Relaxed crystal structures

MoO3 (P63), relaxed in r2SCAN+U:
{"group": "P6_3", "cell": {"a": 4.935, "c": 4.626}, "sites": [["Mo", "2b", "1/3", "2/3", 0.318], ["O", "6c", 0.3732, 0.0004, -0.0036]]}

Mo2O5 (C2/c), relaxed in r2SCAN+U:
{"group": "C2/c", "cell": {"a": 12.779, "b": 4.92, "c": 5.346, "beta": 104.52}, "sites": [["Mo", "8f", 0.1396, 0.2374, 0.2649], ["O", "4e", 0, 0.0965, 0.25], ["O", "8f", 0.1103, 0.4426, 0.9863], ["O", "8f", 0.2995, 0.4137, 0.3773]]}

MoO3 (Pc), relaxed in r2SCAN+U:
{"group": "Pc", "cell": {"a": 5.283, "b": 5.181, "c": 7.805, "beta": 91.8}, "sites": [["Mo", "2a", 0.048, 0.0022, 0.974], ["Mo", "2a", 0.5491, 0.5168, 0.0509], ["O", "2a", 0.0166, 0.9243, 0.2592], ["O", "2a", 0.5165, 0.5742, 0.2666], ["O", "2a", 0.2949, 0.2153, 0.0436], ["O", "2a", 0.7196, 0.7965, 0.9833], ["O", "2a", 0.2217, 0.708, 0.9728], ["O", "2a", 0.7974, 0.2887, 0.0508]]}

MoO3 (Pmc21), relaxed in r2SCAN+U:
{"group": "Pmc2_1", "cell": {"a": 7.267, "b": 5.405, "c": 5.544}, "sites": [["Mo", "4c", 0.2502, 0.2432, 0.059], ["O", "2a", 0, 0.1942, -0.0239], ["O", "2b", 0.5, 0.3143, -0.0085], ["O", "4c", 0.2171, 0.4576, 0.286], ["O", "4c", 0.2836, 0.9718, 0.2199]]}

MoO3 (Pna21), relaxed in r2SCAN+U:
{"group": "Pna2_1", "cell": {"a": 5.575, "b": 5.411, "c": 7.172}, "sites": [["Mo", "4a", 0.0822, 0.9939, 0.014], ["O", "4a", 0.0086, 0.0699, 0.2618], ["O", "4a", 0.3017, 0.2127, 0.9728], ["O", "4a", 0.2472, 0.7274, 0.0504]]}

MoO3 (Pmc21), relaxed in r2SCAN+U:
{"group": "Pmc2_1", "cell": {"a": 14.426, "b": 5.411, "c": 5.563}, "sites": [["Mo", "4c", 0.1259, 0.2436, 0.08], ["Mo", "4c", 0.3749, 0.2566, 0.9129], ["O", "2a", 0, 0.1914, 0.9987], ["O", "2b", 0.5, 0.1786, 0.9814], ["O", "4c", 0.2508, 0.3159, 0.0058], ["O", "4c", 0.1087, 0.4642, 0.3], ["O", "4c", 0.1431, 0.9772, 0.247], ["O", "4c", 0.3559, 0.0438, 0.6867], ["O", "4c", 0.3942, 0.5268, 0.7543]]}

MoO3 (Pbcm), relaxed in r2SCAN+U:
{"group": "Pbcm", "cell": {"a": 5.386, "b": 5.55, "c": 14.388}, "sites": [["Mo", "8e", 0.2566, 0.158, 0.1245], ["O", "4d", 0.1774, 0.2245, 0.25], ["O", "4c", 0.3163, 0.25, 0], ["O", "8e", 0.0446, 0.9295, 0.1052], ["O", "8e", 0.5292, 0.0004, 0.144]]}

MoO3 (P2/c), relaxed in r2SCAN+U:
{"group": "P2/c", "cell": {"a": 7.162, "b": 5.411, "c": 5.575, "beta": 91.45}, "sites": [["Mo", "4g", 0.2498, 0.2558, 0.1674], ["O", "2e", 0, 0.3175, 0.25], ["O", "2f", 0.5, 0.1754, 0.25], ["O", "4g", 0.2103, 0.0384, 0.9451], ["O", "4g", 0.2893, 0.5227, 0.0052]]}
